Relaxed surfaces of GaAlO3 (P2/c)

Miller indices refer to the conventional cell with roughly a = 7.1 Å, b = 4.9 Å, c = 5.2 Å, beta = 95.6°. A slab's termination, or an adsorbate's site, needn't be the most stable one. Unless it was free, the lattice is the bulk crystal's, which may come from another functional.

A (10-1) slab (8 Al, 8 Ga and 24 O atoms), relaxed in r2SCAN:
40
Lattice="4.8599 0 0 0 8.4698 0 0 0 22.2801" pbc="T T F"
Ga 3.652 0.762 7.686
O 2.729 7.728 7.725
O 0.553 0.757 7.818
O 2.886 4.84 7.849
Al 1.197 4.929 7.751
O 0.43 6.446 7.771
O 2.805 2.293 7.891
O 0.314 3.493 7.922
Ga 3.636 6.363 8.629
Al 1.217 2.161 8.759
Al 3.645 3.535 9.035
Ga 1.211 7.817 9.016
O 1.995 0.88 10.036
O 4.583 2.137 10.041
O 1.995 3.407 10.042
O 4.386 5.025 10.006
O 2.117 6.376 9.999
O 4.357 7.771 9.993
Al 3.643 0.77 10.917
Ga 1.215 4.935 10.923
Al 1.216 2.117 11.363
Ga 3.644 6.422 11.357
O 0.277 0.75 12.239
O 2.865 2.007 12.245
O 2.865 7.95 12.238
O 0.503 3.586 12.287
O 2.743 4.981 12.281
O 0.474 6.332 12.274
Al 1.215 7.822 13.246
Ga 3.649 3.54 13.264
Al 3.643 0.726 13.521
Ga 1.224 4.994 13.651
O 2.055 0.595 14.389
O 1.973 6.517 14.431
O 4.546 7.864 14.358
O 4.307 2.13 14.462
O 4.43 4.911 14.509
Al 3.663 6.428 14.529
Ga 1.207 2.125 14.594
O 2.131 3.629 14.555

A (10-1) slab with OH added as an adsorbate (16 Al, 16 Ga, 1 H and 49 O atoms, net moment 1 μB), relaxed in r2SCAN with the first 40 atoms held:
82
Lattice="-9.7197 0 0 -4.8599 -8.4698 0 0 0 22.2801" pbc="T T F"
Ga -10.927 -7.707 6.436
Ga -6.067 -7.707 6.436
Al -8.523 -3.541 6.501
Al -3.663 -3.541 6.501
O -9.29 -2.024 6.521
O -4.43 -2.024 6.521
O -6.991 -0.742 6.475
O -2.131 -0.742 6.475
O -14.027 -7.713 6.568
O -9.167 -7.713 6.568
O -11.774 -6.177 6.641
O -6.915 -6.177 6.641
O -11.693 -3.63 6.599
O -6.833 -3.63 6.599
O -9.406 -4.977 6.672
O -4.546 -4.977 6.672
Ga -6.084 -2.107 7.379
Ga -1.224 -2.107 7.379
Al -8.502 -6.309 7.509
Al -3.643 -6.309 7.509
Al -10.934 -4.934 7.785
Al -6.074 -4.934 7.785
Ga -8.508 -0.652 7.766
Ga -3.649 -0.652 7.766
O -7.603 -2.093 8.749
O -2.743 -2.093 8.749
O -5.363 -0.699 8.743
O -0.503 -0.699 8.743
O -12.584 -7.59 8.786
O -7.725 -7.59 8.786
O -9.996 -6.333 8.791
O -5.136 -6.333 8.791
O -12.584 -5.063 8.792
O -7.725 -5.063 8.792
O -10.193 -3.445 8.756
O -5.333 -3.445 8.756
Al -10.936 -7.7 9.667
Al -6.076 -7.7 9.667
Ga -8.504 -3.534 9.673
Ga -3.644 -3.534 9.673
Al -8.517 -6.348 10.118
Al -3.646 -6.344 10.112
Ga -6.072 -2.051 10.106
Ga -1.221 -2.065 10.14
O -9.445 -7.718 11.001
O -4.596 -7.716 10.982
O -11.723 -6.459 11.002
O -6.865 -6.456 10.997
O -9.228 -4.879 11.039
O -4.371 -4.892 11.049
O -6.985 -3.479 11.033
O -2.147 -3.508 11
O -9.229 -2.129 10.986
O -4.391 -2.129 11.029
O -6.856 -0.514 10.977
O -1.996 -0.509 10.988
Al -8.499 -0.656 11.932
Ga -10.945 -4.899 12.032
Ga -6.086 -4.909 12.018
Al -3.65 -0.664 12.037
Al -10.954 -7.739 12.273
Al -6.119 -7.714 12.251
Ga -8.549 -3.451 12.413
Ga -3.623 -3.451 12.406
O -10.117 -0.697 12.974
O -12.577 -7.882 13.119
O -5.199 -0.606 13.119
O -7.681 -7.862 13.154
O -5.434 -6.361 13.228
O -10.299 -6.338 13.221
O -10.2 -3.529 13.228
O -7.77 -1.933 13.164
O -2.869 -1.947 13.172
Ga -8.538 -6.328 13.344
Ga -3.669 -6.329 13.328
O -12.466 -4.831 13.32
O -7.61 -4.824 13.296
O -5.295 -3.556 13.256
Al -6.081 -2.047 13.286
Al -1.244 -2.065 13.791
O -0.976 -1.693 15.467
H -1.514 -1.016 15.881

A (10-1) slab with OH added as an adsorbate (16 Al, 16 Ga, 1 H and 49 O atoms, net moment 1 μB), relaxed in r2SCAN with the first 40 atoms held:
82
Lattice="-9.7197 0 0 -4.8599 -8.4698 0 0 0 22.2801" pbc="T T F"
Ga -10.927 -7.707 6.436
Ga -6.067 -7.707 6.436
Al -8.523 -3.541 6.501
Al -3.663 -3.541 6.501
O -9.29 -2.024 6.521
O -4.43 -2.024 6.521
O -6.991 -0.742 6.475
O -2.131 -0.742 6.475
O -14.027 -7.713 6.568
O -9.167 -7.713 6.568
O -11.774 -6.177 6.641
O -6.915 -6.177 6.641
O -11.693 -3.63 6.599
O -6.833 -3.63 6.599
O -9.406 -4.977 6.672
O -4.546 -4.977 6.672
Ga -6.084 -2.107 7.379
Ga -1.224 -2.107 7.379
Al -8.502 -6.309 7.509
Al -3.643 -6.309 7.509
Al -10.934 -4.934 7.785
Al -6.074 -4.934 7.785
Ga -8.508 -0.652 7.766
Ga -3.649 -0.652 7.766
O -7.603 -2.093 8.749
O -2.743 -2.093 8.749
O -5.363 -0.699 8.743
O -0.503 -0.699 8.743
O -12.584 -7.59 8.786
O -7.725 -7.59 8.786
O -9.996 -6.333 8.791
O -5.136 -6.333 8.791
O -12.584 -5.063 8.792
O -7.725 -5.063 8.792
O -10.193 -3.445 8.756
O -5.333 -3.445 8.756
Al -10.936 -7.7 9.667
Al -6.076 -7.7 9.667
Ga -8.504 -3.534 9.673
Ga -3.644 -3.534 9.673
Al -13.351 -6.334 10.122
Al -8.532 -6.332 10.129
Ga -6.079 -2.048 10.111
Ga -1.201 -2.048 10.104
O -9.451 -7.725 10.944
O -4.572 -7.704 10.99
O -6.867 -6.463 11.02
O -11.706 -6.447 10.995
O -9.218 -4.841 11
O -6.964 -3.488 11.037
O -2.109 -3.474 11.045
O -9.242 -2.116 11.041
O -4.374 -2.128 11.008
O -6.844 -0.512 10.991
O -1.97 -0.502 10.973
O -4.362 -4.873 11.052
Al -3.651 -0.62 11.905
Ga -10.887 -4.92 12.033
Al -8.468 -0.642 12.002
Ga -6.076 -4.9 12.094
Al -10.893 -7.699 12.277
Al -5.997 -7.719 12.258
Ga -8.472 -3.489 12.411
Ga -3.614 -3.432 12.403
O -7.695 -7.699 12.954
O -12.494 -7.853 13.137
O -10.016 -0.571 13.127
O -5.131 -0.576 13.091
O -10.214 -6.308 13.173
O -5.369 -6.326 13.231
O -7.725 -1.94 13.182
O -2.857 -1.856 13.151
O -7.592 -4.853 13.296
O -12.427 -4.79 13.317
O -10.128 -3.534 13.273
O -5.26 -3.511 13.282
Al -6.035 -1.995 13.313
Al -1.167 -2.019 13.258
Ga -13.32 -6.312 13.359
Ga -8.56 -6.274 13.915
O -8.46 -6.703 15.654
H -7.631 -6.405 16.037

A (10-1) slab (16 Al, 16 Ga and 48 O atoms), relaxed in r2SCAN with the first 40 atoms held:
80
Lattice="-9.7197 0 0 -4.8599 -8.4698 0 0 0 22.2801" pbc="T T F"
Ga -10.927 -7.707 6.436
Ga -6.067 -7.707 6.436
Al -8.523 -3.541 6.501
Al -3.663 -3.541 6.501
O -9.29 -2.024 6.521
O -4.43 -2.024 6.521
O -6.991 -0.742 6.475
O -2.131 -0.742 6.475
O -14.027 -7.713 6.568
O -9.167 -7.713 6.568
O -11.774 -6.177 6.641
O -6.915 -6.177 6.641
O -11.693 -3.63 6.599
O -6.833 -3.63 6.599
O -9.406 -4.977 6.672
O -4.546 -4.977 6.672
Ga -6.084 -2.107 7.379
Ga -1.224 -2.107 7.379
Al -8.502 -6.309 7.509
Al -3.643 -6.309 7.509
Al -10.934 -4.934 7.785
Al -6.074 -4.934 7.785
Ga -8.508 -0.652 7.766
Ga -3.649 -0.652 7.766
O -7.603 -2.093 8.749
O -2.743 -2.093 8.749
O -5.363 -0.699 8.743
O -0.503 -0.699 8.743
O -12.584 -7.59 8.786
O -7.725 -7.59 8.786
O -9.996 -6.333 8.791
O -5.136 -6.333 8.791
O -12.584 -5.063 8.792
O -7.725 -5.063 8.792
O -10.193 -3.445 8.756
O -5.333 -3.445 8.756
Al -10.936 -7.7 9.667
Al -6.076 -7.7 9.667
Ga -8.504 -3.534 9.673
Ga -3.644 -3.534 9.673
Al -13.363 -6.352 10.113
Al -8.503 -6.352 10.113
Ga -6.076 -2.048 10.107
Ga -1.215 -2.047 10.106
O -9.443 -7.72 10.99
O -4.584 -7.719 10.989
O -11.715 -6.462 10.995
O -6.855 -6.463 10.995
O -9.217 -4.883 11.036
O -4.357 -4.883 11.037
O -6.977 -3.489 11.032
O -2.116 -3.488 11.033
O -9.246 -2.138 11.026
O -4.386 -2.138 11.025
O -6.855 -0.519 10.988
O -1.995 -0.52 10.988
Ga -10.931 -4.93 12.014
Ga -6.071 -4.93 12.014
Al -8.504 -0.647 11.996
Al -3.645 -0.647 11.995
Al -10.937 -7.743 12.272
Al -6.077 -7.742 12.271
Ga -8.496 -3.476 12.402
Ga -3.635 -3.474 12.402
O -12.525 -7.874 13.139
O -7.664 -7.875 13.139
O -10.032 -0.605 13.107
O -5.173 -0.605 13.108
O -10.272 -6.339 13.213
O -5.412 -6.339 13.213
O -7.745 -1.952 13.181
O -2.886 -1.951 13.181
Ga -8.512 -6.345 13.345
Ga -3.652 -6.345 13.346
O -12.449 -4.84 13.305
O -7.588 -4.841 13.305
O -10.148 -3.559 13.261
O -5.289 -3.559 13.261
Al -6.055 -2.042 13.279
Al -1.195 -2.042 13.273

A (10-1) slab (16 Al, 16 Ga and 48 O atoms), relaxed in HSE06+D4 with the first 40 atoms held:
80
Lattice="-9.7197 0 0 -4.8599 -8.4698 0 0 0 22.2801" pbc="T T F"
Ga -10.927 -7.707 6.436
Ga -6.067 -7.707 6.436
Al -8.523 -3.541 6.501
Al -3.663 -3.541 6.501
O -9.29 -2.024 6.521
O -4.43 -2.024 6.521
O -6.991 -0.742 6.475
O -2.131 -0.742 6.475
O -14.027 -7.713 6.568
O -9.167 -7.713 6.568
O -11.774 -6.177 6.641
O -6.915 -6.177 6.641
O -11.693 -3.63 6.599
O -6.833 -3.63 6.599
O -9.406 -4.977 6.672
O -4.546 -4.977 6.672
Ga -6.084 -2.107 7.379
Ga -1.224 -2.107 7.379
Al -8.502 -6.309 7.509
Al -3.643 -6.309 7.509
Al -10.934 -4.934 7.785
Al -6.074 -4.934 7.785
Ga -8.508 -0.652 7.766
Ga -3.649 -0.652 7.766
O -7.603 -2.093 8.749
O -2.743 -2.093 8.749
O -5.363 -0.699 8.743
O -0.503 -0.699 8.743
O -12.584 -7.59 8.786
O -7.725 -7.59 8.786
O -9.996 -6.333 8.791
O -5.136 -6.333 8.791
O -12.584 -5.063 8.792
O -7.725 -5.063 8.792
O -10.193 -3.445 8.756
O -5.333 -3.445 8.756
Al -10.936 -7.7 9.667
Al -6.076 -7.7 9.667
Ga -8.504 -3.534 9.673
Ga -3.644 -3.534 9.673
Al -13.363 -6.353 10.092
Al -8.503 -6.353 10.092
Ga -6.075 -2.046 10.085
Ga -1.215 -2.046 10.085
O -9.442 -7.718 10.968
O -4.583 -7.718 10.968
O -11.716 -6.465 10.973
O -6.856 -6.465 10.973
O -9.214 -4.886 11.014
O -4.354 -4.886 11.014
O -6.976 -3.481 11.011
O -2.116 -3.481 11.011
O -9.252 -2.137 11.006
O -4.392 -2.137 11.006
O -6.851 -0.522 10.968
O -1.991 -0.522 10.968
Ga -10.931 -4.932 11.974
Ga -6.071 -4.932 11.974
Al -8.504 -0.646 11.964
Al -3.644 -0.646 11.964
Al -10.937 -7.743 12.247
Al -6.077 -7.743 12.247
Ga -8.493 -3.474 12.381
Ga -3.633 -3.474 12.381
O -12.525 -7.875 13.101
O -7.665 -7.875 13.101
O -7.743 -1.948 13.139
O -2.883 -1.948 13.139
O -10.03 -0.604 13.072
O -5.17 -0.604 13.072
O -10.271 -6.337 13.171
O -5.411 -6.337 13.171
O -10.153 -3.557 13.213
O -5.293 -3.557 13.213
Al -6.054 -2.041 13.192
Al -1.194 -2.041 13.192
Ga -8.513 -6.347 13.285
Ga -3.653 -6.347 13.285
O -12.449 -4.847 13.257
O -7.589 -4.847 13.257

A (10-1) slab with OH added as an adsorbate (16 Al, 16 Ga, 1 H and 49 O atoms, net moment 1 μB), relaxed in HSE06+D4 with the first 40 atoms held:
82
Lattice="-9.7197 0 0 -4.8599 -8.4698 0 0 0 22.2801" pbc="T T F"
Ga -10.927 -7.707 6.436
Ga -6.067 -7.707 6.436
Al -8.523 -3.541 6.501
Al -3.663 -3.541 6.501
O -9.29 -2.024 6.521
O -4.43 -2.024 6.521
O -6.991 -0.742 6.475
O -2.131 -0.742 6.475
O -14.027 -7.713 6.568
O -9.167 -7.713 6.568
O -11.774 -6.177 6.641
O -6.915 -6.177 6.641
O -11.693 -3.63 6.599
O -6.833 -3.63 6.599
O -9.406 -4.977 6.672
O -4.546 -4.977 6.672
Ga -6.084 -2.107 7.379
Ga -1.224 -2.107 7.379
Al -8.502 -6.309 7.509
Al -3.643 -6.309 7.509
Al -10.934 -4.934 7.785
Al -6.074 -4.934 7.785
Ga -8.508 -0.652 7.766
Ga -3.649 -0.652 7.766
O -7.603 -2.093 8.749
O -2.743 -2.093 8.749
O -5.363 -0.699 8.743
O -0.503 -0.699 8.743
O -12.584 -7.59 8.786
O -7.725 -7.59 8.786
O -9.996 -6.333 8.791
O -5.136 -6.333 8.791
O -12.584 -5.063 8.792
O -7.725 -5.063 8.792
O -10.193 -3.445 8.756
O -5.333 -3.445 8.756
Al -10.936 -7.7 9.667
Al -6.076 -7.7 9.667
Ga -8.504 -3.534 9.673
Ga -3.644 -3.534 9.673
Al -8.519 -6.347 10.095
Al -3.646 -6.342 10.089
Ga -6.069 -2.052 10.081
Ga -1.224 -2.063 10.126
O -6.847 -0.514 10.95
O -9.445 -7.713 10.98
O -4.597 -7.716 10.966
O -11.726 -6.461 10.98
O -6.867 -6.452 10.973
O -9.228 -4.879 11.017
O -4.372 -4.897 11.028
O -6.985 -3.469 11.014
O -2.152 -3.503 10.978
O -9.234 -2.123 10.968
O -4.396 -2.127 11.011
O -1.98 -0.509 10.988
Al -8.48 -0.653 11.874
Ga -10.95 -4.899 11.986
Ga -6.089 -4.902 11.983
Al -3.65 -0.66 12.009
Al -6.137 -7.691 12.218
Al -10.957 -7.736 12.251
Ga -8.555 -3.443 12.391
Ga -3.625 -3.446 12.383
O -0.415 -0.709 12.932
O -12.588 -7.885 13.072
O -7.688 -7.854 13.12
O -7.771 -1.922 13.117
O -2.877 -1.944 13.141
O -5.201 -0.602 13.081
O -5.435 -6.36 13.188
O -10.306 -6.332 13.182
O -7.617 -4.824 13.249
O -5.302 -3.551 13.212
O -10.208 -3.529 13.184
Al -6.083 -2.043 13.21
Ga -8.548 -6.321 13.291
Ga -3.672 -6.328 13.258
O -12.47 -4.833 13.272
Al -1.271 -2.096 13.775
O -10.649 -1.646 15.398
H -1.457 -0.974 15.826
